Relaxed structures from a DFT study of Cu on Si's site at the C core of the basal 30° Shockley partial in SiC (P63mc)

They can include metastable forms and reference structures, such as a clean host or a free molecule. Learned potentials proposed many of the starting structures, and made any amorphous part.

The defect in the dipole's cell (C448CuSi447, charge -1), relaxed in r2SCAN:
896
Lattice="19.1785 -20.1684 -0.681 18.2296 20.1684 0.7312 0 0 12.3107" pbc="T T T"
Si 20.815 -2.2 0.129
C 15.393 -0.326 0.076
C 17.27 -17.957 0.196
Si 20.843 -17.336 0.204
C 20.895 -5.354 0.24
Si 19.103 -4.728 0.224
C 19.05 -2.833 0.152
C 24.431 -2.8 0.184
Si 15.484 -2.215 0.18
Si 26.207 -2.138 0.197
C 15.553 -15.434 0.287
C 20.891 -15.444 0.257
Si 19.118 -14.811 0.264
C 19.143 -12.914 0.293
C 24.505 -12.93 0.323
Si 15.586 -12.287 0.324
Si 20.929 -12.293 0.296
C 15.592 -10.403 0.323
C 20.933 -10.399 0.305
Si 17.369 -9.771 0.301
Si 22.715 -9.765 0.328
C 12.032 -7.892 0.348
C 17.36 -7.878 0.281
C 22.705 -7.862 0.32
Si 15.579 -7.257 0.293
Si 20.918 -7.245 0.284
C 15.559 -5.373 0.263
Si 13.776 -4.748 0.298
Si 24.472 -4.697 0.278
C 13.735 -2.856 0.257
Si 10.207 -2.271 0.286
C 13.806 -12.904 0.363
C 10.257 -10.392 0.422
C 26.289 -10.403 0.391
Si 12.036 -9.773 0.371
Si 10.251 -7.283 0.407
Si 26.284 -7.212 0.396
C 10.246 -5.415 0.406
C 26.279 -5.299 0.361
Si 28.071 -9.768 0.458
C 28.066 -7.854 0.482
Si 8.475 -4.783 0.49
Si 29.895 -4.699 0.546
C 8.47 -2.913 0.526
C 31.672 -5.349 0.6
C 29.939 -2.801 0.606
Cu 8.709 0.234 0.615
C 3.213 -2.85 0.668
Si 4.995 -2.229 0.651
Si 31.753 -2.191 0.693
C 5.067 -0.338 0.763
C 31.879 -0.297 0.84
Si 3.329 0.307 0.785
Si 35.422 0.321 0.842
Si 30.142 0.344 0.912
C 3.43 2.198 0.888
C 30.203 2.242 1.026
Si 7.106 2.752 0.991
Si 33.742 2.845 0.964
C 7.1 4.678 1.019
Si 5.318 5.328 0.979
C 8.922 2.206 1.108
Si 28.481 2.971 1.142
Si 10.697 5.299 1.14
Si 32.019 5.375 1.069
C 10.693 7.219 1.135
Si 7.115 7.857 1.051
C 28.491 4.826 1.162
Si 26.711 5.42 1.239
C 26.709 7.296 1.229
Si 12.473 7.855 1.213
Si 28.488 7.905 1.17
C 12.466 9.757 1.222
Si 24.926 10.398 1.224
C 24.927 12.276 1.217
C 24.999 2.252 1.315
C 12.501 4.69 1.268
C 23.183 4.751 1.321
Si 16.077 5.35 1.33
Si 21.404 5.372 1.342
C 16.053 7.247 1.287
C 21.384 7.263 1.309
Si 17.828 7.876 1.306
Si 23.154 7.895 1.283
C 17.818 9.765 1.294
C 23.149 9.773 1.264
Si 14.249 10.391 1.265
Si 19.597 10.398 1.292
C 14.253 12.292 1.285
C 19.603 12.29 1.299
Si 12.472 12.924 1.252
Si 17.828 12.915 1.309
Si 23.156 12.904 1.268
C 17.851 14.804 1.341
C 23.168 14.78 1.3
Si 16.081 15.439 1.341
Si 21.408 15.428 1.337
Si 25.073 0.352 1.436
C 14.344 2.195 1.421
C 19.708 2.216 1.426
Si 12.525 2.791 1.359
Si 17.918 2.837 1.425
Si 23.224 2.864 1.37
C 17.867 4.726 1.359
C 16.13 17.334 1.403
Si 17.922 17.963 1.421
C 23.342 -0.298 1.524
Si 19.805 0.32 1.531
C 18 19.858 1.501
C 18.058 -0.321 1.568
Si 14.435 0.303 1.582
C 19.931 -17.959 1.728
Si 18.169 -17.329 1.744
C 16.39 -2.844 1.719
C 21.728 -2.823 1.691
Si 18.146 -2.209 1.678
Si 23.499 -2.182 1.687
C 12.636 -0.34 1.662
C 18.217 -15.439 1.797
Si 16.449 -14.805 1.826
Si 21.797 -14.816 1.805
C 21.82 -12.915 1.834
Si 18.253 -12.29 1.836
C 18.26 -10.401 1.839
Si 20.039 -9.769 1.84
C 14.691 -7.878 1.841
C 20.029 -7.872 1.824
Si 18.246 -7.252 1.813
C 18.223 -5.364 1.775
C 23.58 -5.335 1.819
Si 16.437 -4.736 1.783
Si 21.78 -4.718 1.773
C 27.206 -2.721 1.817
Si 12.809 -2.221 1.781
C 16.472 -12.912 1.854
Si 12.924 -12.274 1.912
Si 23.61 -12.297 1.857
C 12.927 -10.397 1.902
C 23.611 -10.397 1.874
Si 14.701 -9.769 1.863
Si 25.395 -9.761 1.92
C 25.387 -7.847 1.924
Si 12.908 -7.259 1.874
Si 23.597 -7.231 1.863
C 12.887 -5.372 1.853
Si 11.102 -4.739 1.921
Si 27.19 -4.655 1.906
C 11.046 -2.808 1.912
Si 9.364 -9.773 1.969
C 9.36 -7.899 1.952
Si 7.586 -7.275 2.015
Si 28.965 -7.223 2.038
C 7.592 -5.405 2.037
C 28.975 -5.317 2.054
Si 5.835 -4.748 2.101
Si 7.642 -2.209 2.098
Si 29.051 -2.159 2.146
Si 32.581 -4.722 2.163
C 5.863 -2.863 2.163
C 32.631 -2.824 2.231
Si 2.346 -2.21 2.219
Si 34.431 -2.201 2.27
C 2.414 -0.315 2.302
C 7.712 -0.344 2.266
Si 0.667 0.318 2.322
Si 5.996 0.287 2.314
Si 27.635 0.549 2.348
C 34.52 -0.306 2.37
Si 32.763 0.33 2.405
Si 4.35 2.821 2.447
C 29.274 -0.293 2.456
C 6.117 2.18 2.476
C 32.846 2.22 2.498
C 4.394 4.716 2.5
Si 31.094 2.861 2.567
C 31.126 4.75 2.614
Si 8.01 5.312 2.579
C 8.01 7.228 2.598
C 27.62 2.368 2.705
Si 9.793 2.768 2.656
C 9.808 4.686 2.669
Si 29.371 5.419 2.693
C 29.377 7.295 2.701
Si 9.796 7.851 2.665
C 9.788 9.76 2.687
Si 25.852 2.917 2.824
C 25.828 4.79 2.797
Si 13.395 5.333 2.807
Si 24.055 5.396 2.843
C 13.377 7.236 2.768
C 24.044 7.28 2.819
Si 15.154 7.867 2.815
Si 20.493 7.883 2.846
Si 25.818 7.903 2.774
C 15.145 9.761 2.81
C 20.485 9.768 2.829
C 25.815 9.775 2.755
Si 11.57 10.394 2.751
Si 16.926 10.395 2.831
Si 22.262 10.4 2.808
C 11.57 12.303 2.776
C 16.932 12.291 2.844
C 22.265 12.286 2.809
Si 15.153 12.916 2.833
Si 20.494 12.913 2.839
C 11.62 2.155 2.91
C 22.357 2.229 2.929
Si 15.239 2.825 2.949
C 15.193 4.716 2.87
C 20.528 4.735 2.893
Si 18.746 5.36 2.89
C 18.722 7.255 2.851
C 15.177 14.809 2.865
C 20.513 14.798 2.871
Si 18.748 15.435 2.89
C 18.791 17.328 2.949
C 26.054 -0.248 2.99
Si 22.445 0.334 3.044
C 17.04 2.207 2.973
Si 20.577 2.847 2.95
C 15.395 -0.331 3.115
C 20.699 -0.312 3.089
Si 17.143 0.311 3.079
C 19.048 -2.834 3.231
Si 15.482 -2.219 3.243
Si 20.812 -2.199 3.209
C 17.27 -17.956 3.274
Si 20.837 -17.332 3.281
C 20.888 -15.44 3.334
Si 19.116 -14.809 3.342
C 15.558 -5.373 3.336
C 20.894 -5.354 3.319
Si 19.102 -4.728 3.303
C 13.733 -2.861 3.309
C 24.447 -2.788 3.26
Si 26.235 -2.118 3.281
Si 11.77 0.27 3.274
C 15.554 -15.434 3.364
C 13.807 -12.903 3.44
C 19.141 -12.913 3.371
C 24.501 -12.922 3.401
Si 15.586 -12.287 3.4
Si 20.927 -12.291 3.373
C 15.592 -10.403 3.397
C 20.932 -10.398 3.383
Si 12.035 -9.771 3.446
Si 17.369 -9.771 3.378
Si 22.715 -9.765 3.406
C 12.03 -7.89 3.424
C 17.36 -7.878 3.357
C 22.705 -7.863 3.398
Si 15.58 -7.258 3.37
Si 20.917 -7.245 3.362
C 26.282 -5.299 3.437
Si 13.776 -4.751 3.369
Si 24.478 -4.69 3.356
C 10.256 -10.39 3.5
C 26.288 -10.401 3.47
Si 28.071 -9.767 3.536
Si 10.249 -7.279 3.473
Si 26.285 -7.212 3.473
C 10.242 -5.408 3.473
C 28.067 -7.853 3.559
Si 8.469 -4.776 3.569
Si 29.893 -4.699 3.629
C 8.462 -2.904 3.625
Si 10.213 -2.297 3.57
C 31.672 -5.349 3.678
C 3.212 -2.847 3.742
C 29.935 -2.802 3.696
Si 4.991 -2.216 3.72
Si 31.748 -2.187 3.777
C 5.043 -0.325 3.822
Si 8.566 0.281 3.823
C 31.86 -0.293 3.936
Si 3.312 0.313 3.853
Si 35.423 0.321 3.92
Si 30.102 0.352 4.007
C 3.422 2.205 3.963
Si 7.039 2.804 4.045
Si 33.741 2.846 4.041
C 10.201 -0.492 4.142
C 8.819 2.156 4.118
C 30.205 2.24 4.111
C 7.084 4.701 4.094
Si 5.304 5.342 4.055
Si 32.02 5.375 4.147
Si 7.114 7.861 4.129
Si 28.475 2.927 4.229
C 28.487 4.802 4.244
Si 10.705 5.316 4.22
C 10.697 7.229 4.218
Si 28.488 7.907 4.247
C 12.509 4.699 4.342
Si 26.713 5.415 4.317
C 26.71 7.293 4.307
Si 12.476 7.859 4.293
C 12.467 9.76 4.3
C 23.15 9.774 4.341
Si 14.25 10.393 4.343
Si 24.926 10.4 4.3
C 24.927 12.279 4.293
Si 12.472 12.924 4.33
Si 23.157 12.909 4.342
C 24.999 2.261 4.389
Si 12.542 2.803 4.43
Si 23.224 2.865 4.445
C 17.866 4.725 4.437
C 23.183 4.752 4.398
Si 16.076 5.349 4.408
Si 21.405 5.372 4.419
C 16.053 7.247 4.365
C 21.385 7.264 4.386
Si 17.828 7.876 4.384
Si 23.154 7.896 4.36
C 17.818 9.765 4.372
Si 19.596 10.398 4.37
C 14.254 12.294 4.363
C 19.602 12.29 4.377
Si 17.827 12.915 4.388
C 17.851 14.804 4.42
C 23.17 14.789 4.371
Si 16.081 15.438 4.419
Si 21.408 15.431 4.412
Si 25.112 0.369 4.497
C 14.363 2.196 4.495
C 19.705 2.215 4.504
Si 17.916 2.835 4.503
C 16.13 17.334 4.481
Si 17.921 17.964 4.499
C 18.04 -0.32 4.646
C 23.363 -0.289 4.585
Si 14.53 0.301 4.649
Si 19.795 0.319 4.609
C 18 19.859 4.581
C 12.84 -0.361 4.725
C 19.932 -17.959 4.807
Si 18.169 -17.329 4.823
Si 21.782 -4.717 4.849
C 16.379 -2.841 4.796
C 21.733 -2.82 4.766
Si 18.139 -2.208 4.755
Si 23.504 -2.175 4.76
C 18.216 -15.439 4.876
Si 16.448 -14.805 4.904
Si 21.792 -14.812 4.884
C 16.471 -12.911 4.932
C 21.818 -12.913 4.912
Si 18.253 -12.29 4.914
Si 23.609 -12.296 4.937
C 18.259 -10.401 4.917
Si 14.707 -9.775 4.941
Si 20.039 -9.769 4.918
C 14.704 -7.892 4.918
C 20.028 -7.872 4.902
Si 18.244 -7.252 4.891
Si 23.597 -7.231 4.939
C 12.924 -5.416 4.93
C 18.22 -5.363 4.852
C 23.581 -5.335 4.894
Si 16.432 -4.736 4.861
C 27.197 -2.731 4.898
Si 12.865 -2.254 4.858
Si 12.925 -12.273 4.988
C 12.928 -10.396 4.979
C 23.61 -10.396 4.953
Si 9.365 -9.769 5.046
Si 25.395 -9.761 4.998
C 9.364 -7.89 5.029
C 25.388 -7.847 5.002
Si 12.927 -7.282 4.951
Si 11.148 -4.83 4.998
Si 27.188 -4.658 4.984
C 11.16 -3.002 4.989
Si 7.587 -7.274 5.091
Si 28.964 -7.225 5.117
C 7.587 -5.404 5.112
C 28.972 -5.32 5.133
Si 5.827 -4.752 5.178
Si 32.583 -4.723 5.24
C 5.839 -2.868 5.241
Si 7.598 -2.238 5.185
Si 29.022 -2.148 5.225
C 32.636 -2.827 5.307
Si 2.351 -2.208 5.298
Si 34.433 -2.201 5.347
C 7.61 -0.349 5.304
C 2.423 -0.314 5.386
C 34.527 -0.306 5.446
Si 0.669 0.318 5.404
Si 5.922 0.302 5.381
C 29.161 -0.262 5.517
Si 32.775 0.331 5.474
C 6.099 2.191 5.546
Si 4.335 2.83 5.524
C 32.849 2.221 5.576
Si 31.098 2.864 5.642
C 4.389 4.722 5.578
Si 9.797 2.742 5.704
C 9.802 4.66 5.722
C 31.128 4.752 5.691
Si 8.007 5.31 5.652
C 8.011 7.226 5.675
Si 9.795 7.853 5.745
C 27.591 2.372 5.778
Si 29.373 5.421 5.762
C 13.378 7.235 5.848
C 29.378 7.296 5.775
C 9.788 9.761 5.766
C 25.817 9.777 5.831
Si 11.57 10.395 5.829
C 10.239 -0.51 5.886
Si 25.838 2.928 5.899
C 25.823 4.796 5.876
Si 13.396 5.33 5.888
Si 24.052 5.399 5.921
C 18.722 7.255 5.929
C 24.043 7.282 5.897
Si 15.155 7.867 5.893
Si 20.494 7.884 5.923
Si 25.818 7.904 5.851
C 15.145 9.761 5.888
C 20.486 9.769 5.907
Si 16.926 10.394 5.908
Si 22.262 10.402 5.885
C 11.569 12.303 5.854
C 16.931 12.291 5.922
C 22.267 12.289 5.885
Si 15.153 12.916 5.911
Si 20.495 12.915 5.916
C 15.178 14.808 5.943
C 20.515 14.8 5.948
C 25.947 -0.285 6.046
C 11.643 2.159 5.959
C 22.361 2.229 6.005
Si 15.239 2.825 6.029
Si 20.579 2.846 6.027
C 15.194 4.716 5.951
C 20.53 4.735 5.969
Si 18.747 5.36 5.967
Si 18.749 15.436 5.968
C 18.794 17.33 6.028
Si 22.456 0.334 6.111
Si 27.589 0.553 6.142
C 17.04 2.207 6.055
C 15.398 -0.329 6.226
C 20.707 -0.312 6.161
Si 11.866 0.268 6.181
Si 17.145 0.312 6.177
C 19.05 -2.834 6.306
C 24.431 -2.8 6.339
Si 15.488 -2.217 6.333
Si 20.815 -2.2 6.284
C 17.27 -17.957 6.354
Si 20.839 -17.334 6.361
C 15.553 -15.434 6.443
C 20.889 -15.442 6.413
Si 19.117 -14.81 6.42
C 19.142 -12.914 6.448
C 17.361 -7.879 6.437
Si 15.581 -7.26 6.448
Si 20.917 -7.245 6.439
C 15.561 -5.375 6.417
C 20.895 -5.354 6.395
Si 19.102 -4.729 6.379
Si 24.472 -4.697 6.434
C 13.741 -2.863 6.408
Si 26.207 -2.138 6.352
C 13.806 -12.904 6.517
C 24.504 -12.928 6.478
Si 15.586 -12.288 6.48
Si 20.928 -12.292 6.452
C 15.592 -10.404 6.477
C 20.932 -10.399 6.461
C 26.289 -10.403 6.548
Si 12.036 -9.773 6.525
Si 17.369 -9.772 6.457
Si 22.715 -9.765 6.484
C 12.033 -7.893 6.503
C 22.705 -7.862 6.475
C 26.279 -5.299 6.516
Si 13.779 -4.754 6.452
Si 10.245 -2.316 6.467
C 10.257 -10.392 6.576
Si 28.071 -9.767 6.614
C 28.066 -7.853 6.638
Si 10.251 -7.285 6.561
Si 26.284 -7.212 6.552
C 10.247 -5.416 6.559
Si 8.476 -4.783 6.638
Si 29.894 -4.698 6.702
C 8.483 -2.908 6.674
Si 8.661 0.248 6.748
C 31.672 -5.349 6.756
C 3.216 -2.846 6.824
C 29.939 -2.801 6.761
Si 4.997 -2.221 6.807
Si 31.753 -2.191 6.848
C 5.069 -0.329 6.919
Si 3.325 0.31 6.945
C 31.879 -0.297 6.995
Si 35.421 0.321 7
C 3.426 2.202 7.044
Si 30.142 0.344 7.067
Si 7.054 2.782 7.114
Si 33.741 2.845 7.12
Si 5.308 5.334 7.132
C 8.853 2.115 7.166
C 30.203 2.242 7.182
C 7.094 4.684 7.168
Si 32.019 5.375 7.225
Si 7.115 7.858 7.207
Si 28.481 2.971 7.297
C 28.491 4.826 7.317
Si 10.699 5.295 7.295
C 10.692 7.214 7.292
Si 28.488 7.905 7.324
C 12.502 4.688 7.42
Si 26.711 5.42 7.394
C 16.055 7.248 7.443
C 26.709 7.296 7.384
Si 12.473 7.854 7.37
Si 23.154 7.895 7.438
C 12.465 9.756 7.377
C 17.819 9.765 7.449
C 23.15 9.773 7.418
Si 14.249 10.391 7.421
Si 19.597 10.398 7.447
Si 24.926 10.398 7.377
C 14.253 12.292 7.44
C 24.927 12.277 7.369
Si 12.472 12.924 7.408
Si 23.158 12.908 7.42
C 24.999 2.251 7.47
Si 12.527 2.789 7.51
Si 23.224 2.864 7.526
C 17.868 4.727 7.514
C 23.183 4.751 7.476
Si 16.079 5.351 7.485
Si 21.405 5.371 7.497
C 21.385 7.263 7.464
Si 17.829 7.876 7.461
C 19.602 12.291 7.454
Si 17.827 12.915 7.465
C 17.851 14.804 7.497
C 23.172 14.789 7.451
Si 16.08 15.439 7.497
Si 21.409 15.431 7.492
Si 25.072 0.352 7.591
C 14.347 2.192 7.575
C 19.709 2.215 7.581
Si 17.92 2.837 7.58
C 16.13 17.334 7.56
Si 17.921 17.964 7.577
C 18.061 -0.321 7.722
C 23.342 -0.298 7.68
Si 14.457 0.299 7.739
Si 19.806 0.32 7.685
C 17.999 19.859 7.661
C 21.728 -2.823 7.846
Si 18.147 -2.209 7.833
Si 23.499 -2.182 7.843
C 12.678 -0.353 7.816
C 19.935 -17.96 7.887
Si 18.172 -17.33 7.901
C 18.224 -5.365 7.93
Si 16.438 -4.738 7.938
Si 21.78 -4.719 7.928
C 16.392 -2.845 7.874
Si 12.828 -2.235 7.938
C 18.218 -15.44 7.954
Si 16.449 -14.806 7.982
Si 21.799 -14.82 7.961
C 16.472 -12.913 8.01
C 21.821 -12.918 7.989
Si 18.254 -12.291 7.992
Si 23.611 -12.299 8.015
C 18.26 -10.402 7.995
C 23.611 -10.398 8.03
Si 14.703 -9.771 8.019
Si 20.039 -9.769 7.996
C 14.695 -7.882 7.996
C 20.03 -7.873 7.98
Si 12.913 -7.266 8.03
Si 18.246 -7.253 7.969
Si 23.597 -7.232 8.019
C 12.896 -5.383 8.008
C 23.58 -5.335 7.975
C 27.206 -2.721 7.972
Si 12.925 -12.275 8.067
C 12.928 -10.399 8.057
Si 9.364 -9.775 8.124
Si 25.395 -9.762 8.076
C 9.362 -7.902 8.107
C 25.387 -7.848 8.08
Si 11.114 -4.764 8.078
Si 27.19 -4.655 8.061
C 11.073 -2.847 8.069
Si 7.588 -7.28 8.167
Si 28.965 -7.224 8.194
C 7.595 -5.411 8.186
C 28.975 -5.317 8.21
Si 5.838 -4.754 8.256
Si 32.581 -4.722 8.318
C 5.874 -2.864 8.316
Si 7.665 -2.261 8.261
Si 29.051 -2.159 8.301
C 7.824 -0.373 8.343
C 32.631 -2.824 8.386
Si 2.349 -2.209 8.376
Si 34.431 -2.201 8.426
Si 6.034 0.279 8.447
C 2.423 -0.316 8.463
C 34.519 -0.306 8.526
Si 0.672 0.317 8.482
Si 27.635 0.549 8.503
C 29.273 -0.293 8.612
Si 32.762 0.33 8.561
C 6.132 2.169 8.622
Si 4.354 2.813 8.601
C 32.845 2.22 8.654
Si 31.093 2.861 8.723
C 4.399 4.709 8.655
Si 8.005 5.301 8.733
Si 9.783 2.716 8.802
C 9.796 4.641 8.799
C 31.126 4.75 8.77
Si 29.371 5.418 8.848
C 8.01 7.219 8.752
Si 9.794 7.848 8.82
C 9.787 9.757 8.843
C 27.62 2.368 8.86
C 13.378 7.234 8.922
C 29.377 7.295 8.856
Si 25.818 7.902 8.929
C 25.815 9.775 8.909
Si 11.569 10.393 8.907
C 11.569 12.302 8.932
C 11.619 2.138 9.049
Si 25.852 2.917 8.979
C 15.195 4.716 9.024
C 20.529 4.735 9.048
C 25.828 4.79 8.952
Si 13.396 5.331 8.961
Si 18.746 5.36 9.046
Si 24.055 5.396 8.999
C 18.722 7.255 9.007
C 24.044 7.28 8.974
Si 15.155 7.867 8.97
Si 20.494 7.883 9.001
C 15.145 9.76 8.965
C 20.486 9.768 8.984
Si 16.926 10.394 8.986
Si 22.262 10.4 8.962
C 16.931 12.291 8.999
C 22.266 12.286 8.961
Si 15.152 12.916 8.989
Si 20.495 12.914 8.993
C 15.177 14.808 9.021
C 20.514 14.799 9.025
Si 18.749 15.436 9.045
C 26.053 -0.248 9.145
C 17.043 2.207 9.127
C 22.357 2.229 9.084
Si 15.242 2.825 9.103
Si 20.577 2.847 9.106
C 18.793 17.329 9.105
C 20.699 -0.312 9.244
Si 17.151 0.311 9.236
Si 22.445 0.334 9.2
C 15.409 -0.332 9.272
C 17.271 -17.957 9.43
Si 20.848 -17.338 9.439
C 19.048 -2.834 9.387
C 24.447 -2.788 9.416
Si 15.489 -2.22 9.4
Si 20.812 -2.199 9.364
Si 26.235 -2.118 9.436
Si 11.811 0.252 9.403
C 15.554 -15.434 9.52
C 20.894 -15.446 9.49
Si 19.12 -14.812 9.498
C 19.143 -12.915 9.526
Si 20.93 -12.294 9.53
C 20.933 -10.401 9.539
Si 17.369 -9.772 9.534
C 17.361 -7.879 9.513
Si 15.581 -7.26 9.525
Si 20.917 -7.245 9.518
C 15.561 -5.375 9.492
C 20.894 -5.354 9.474
Si 13.779 -4.755 9.526
Si 19.102 -4.729 9.458
Si 24.478 -4.691 9.511
C 13.741 -2.865 9.469
C 13.807 -12.904 9.595
C 24.503 -12.929 9.556
Si 15.586 -12.288 9.556
C 15.593 -10.404 9.553
C 26.289 -10.405 9.625
Si 12.037 -9.775 9.602
Si 22.715 -9.766 9.562
C 12.035 -7.896 9.58
C 22.705 -7.864 9.553
Si 10.254 -7.29 9.631
Si 26.285 -7.212 9.628
C 10.252 -5.424 9.631
C 26.282 -5.299 9.592
C 10.257 -10.391 9.655
Si 28.071 -9.769 9.691
C 28.066 -7.855 9.714
Si 8.478 -4.806 9.722
Si 10.232 -2.334 9.702
C 31.671 -5.35 9.834
Si 29.893 -4.7 9.784
C 8.481 -2.949 9.772
C 3.218 -2.848 9.894
C 29.935 -2.803 9.851
Si 5.003 -2.229 9.878
Si 31.748 -2.187 9.933
C 5.098 -0.336 9.969
Si 8.61 0.229 10.006
Si 3.345 0.306 10.007
C 31.859 -0.293 10.091
Si 35.424 0.321 10.076
C 3.441 2.196 10.122
C 10.255 -0.526 10.212
Si 30.102 0.352 10.162
Si 7.056 2.781 10.208
Si 33.742 2.846 10.197
Si 5.311 5.332 10.213
C 8.826 2.115 10.273
C 30.205 2.24 10.266
C 7.091 4.683 10.25
Si 32.02 5.374 10.302
Si 7.115 7.854 10.286
Si 28.475 2.927 10.384
C 28.487 4.802 10.399
Si 10.7 5.292 10.37
C 10.693 7.213 10.366
Si 12.473 7.852 10.446
Si 28.488 7.906 10.403
C 24.928 12.277 10.447
C 24.999 2.261 10.544
C 12.508 4.692 10.49
Si 26.713 5.414 10.472
C 16.053 7.246 10.52
C 21.384 7.263 10.542
C 26.71 7.293 10.462
Si 17.828 7.875 10.539
Si 23.154 7.895 10.515
C 12.466 9.755 10.455
C 17.818 9.765 10.527
C 23.15 9.773 10.495
Si 14.248 10.39 10.498
Si 19.597 10.398 10.525
Si 24.927 10.398 10.455
C 14.253 12.292 10.518
C 19.603 12.29 10.532
Si 12.472 12.923 10.485
Si 17.828 12.915 10.543
Si 23.157 12.904 10.495
C 23.17 14.781 10.522
C 14.365 2.196 10.646
Si 12.54 2.799 10.58
Si 23.224 2.865 10.601
C 17.866 4.725 10.592
C 23.183 4.752 10.553
Si 16.076 5.349 10.563
Si 21.405 5.372 10.574
C 17.851 14.804 10.574
Si 16.081 15.438 10.575
Si 21.41 15.429 10.567
C 16.131 17.333 10.636
C 23.363 -0.289 10.74
Si 25.112 0.369 10.652
C 19.706 2.215 10.66
Si 17.916 2.835 10.659
Si 17.922 17.963 10.654
C 18.002 19.858 10.737
C 18.041 -0.319 10.804
Si 14.54 0.303 10.803
Si 19.796 0.32 10.766
C 21.733 -2.82 10.922
Si 18.14 -2.208 10.912
Si 23.504 -2.175 10.915
C 12.857 -0.358 10.874
C 19.937 -17.962 10.962
Si 18.172 -17.331 10.978
C 18.218 -15.441 11.031
Si 21.801 -14.821 11.04
Si 18.244 -7.252 11.047
C 18.22 -5.363 11.008
C 23.581 -5.335 11.049
Si 16.433 -4.735 11.017
Si 21.782 -4.717 11.005
C 16.38 -2.841 10.955
Si 12.866 -2.251 11.015
Si 16.449 -14.806 11.059
C 16.472 -12.912 11.088
C 21.822 -12.919 11.067
Si 12.925 -12.274 11.144
Si 18.254 -12.291 11.069
Si 23.611 -12.3 11.093
C 12.929 -10.397 11.135
C 18.259 -10.402 11.073
C 23.611 -10.399 11.108
Si 14.707 -9.776 11.097
Si 20.039 -9.769 11.073
C 14.704 -7.893 11.074
C 20.028 -7.872 11.058
Si 12.928 -7.283 11.108
Si 23.597 -7.232 11.095
C 12.925 -5.417 11.087
Si 27.188 -4.658 11.139
C 11.161 -3.003 11.148
C 27.197 -2.731 11.053
Si 9.366 -9.772 11.203
Si 25.395 -9.762 11.153
C 9.365 -7.894 11.187
C 25.388 -7.847 11.157
Si 7.587 -7.281 11.249
Si 11.149 -4.832 11.16
Si 28.965 -7.226 11.272
C 7.588 -5.413 11.271
C 28.972 -5.321 11.288
Si 5.821 -4.771 11.335
Si 7.594 -2.302 11.324
Si 32.583 -4.723 11.395
C 5.828 -2.901 11.396
Si 29.022 -2.148 11.38
C 7.629 -0.479 11.392
C 32.636 -2.827 11.461
Si 2.355 -2.211 11.452
Si 34.433 -2.201 11.502
C 2.436 -0.317 11.533
C 34.526 -0.306 11.6
Si 0.678 0.315 11.555
Si 5.986 0.27 11.568
Si 32.774 0.331 11.629
C 29.161 -0.262 11.673
C 6.138 2.162 11.717
C 32.849 2.221 11.731
Si 4.364 2.812 11.688
C 4.401 4.708 11.735
C 10.259 -0.495 11.839
Si 31.098 2.863 11.797
C 31.128 4.751 11.847
Si 8.014 5.297 11.814
C 8.011 7.219 11.83
C 27.591 2.372 11.934
Si 9.803 2.702 11.904
C 9.807 4.65 11.875
Si 29.373 5.421 11.918
C 29.378 7.296 11.93
Si 9.795 7.846 11.896
C 9.788 9.757 11.92
C 25.822 4.797 12.031
Si 13.392 5.327 12.043
C 13.375 7.232 12.001
Si 15.153 7.865 12.048
Si 25.818 7.903 12.006
C 15.144 9.76 12.043
C 25.816 9.776 11.987
Si 11.569 10.393 11.984
Si 22.262 10.4 12.04
C 11.569 12.302 12.009
C 22.267 12.287 12.04
C 11.657 2.167 12.111
Si 25.838 2.928 12.054
C 15.191 4.715 12.106
C 20.529 4.735 12.125
Si 18.746 5.36 12.123
Si 24.052 5.399 12.076
C 18.722 7.255 12.084
C 24.043 7.282 12.052
Si 20.494 7.883 12.079
C 20.486 9.768 12.062
Si 16.925 10.394 12.064
C 16.931 12.29 12.077
Si 15.153 12.915 12.066
Si 20.496 12.914 12.071
C 15.178 14.807 12.098
C 20.516 14.799 12.102
Si 18.75 15.436 12.122
C 25.947 -0.285 12.201
C 17.038 2.208 12.21
C 22.361 2.229 12.161
Si 15.236 2.825 12.185
Si 20.579 2.846 12.183
C 18.795 17.329 12.182
C 20.707 -0.312 12.317
Si 11.849 0.288 12.31
Si 17.142 0.313 12.335
Si 22.456 0.335 12.267
Si 27.589 0.553 12.297
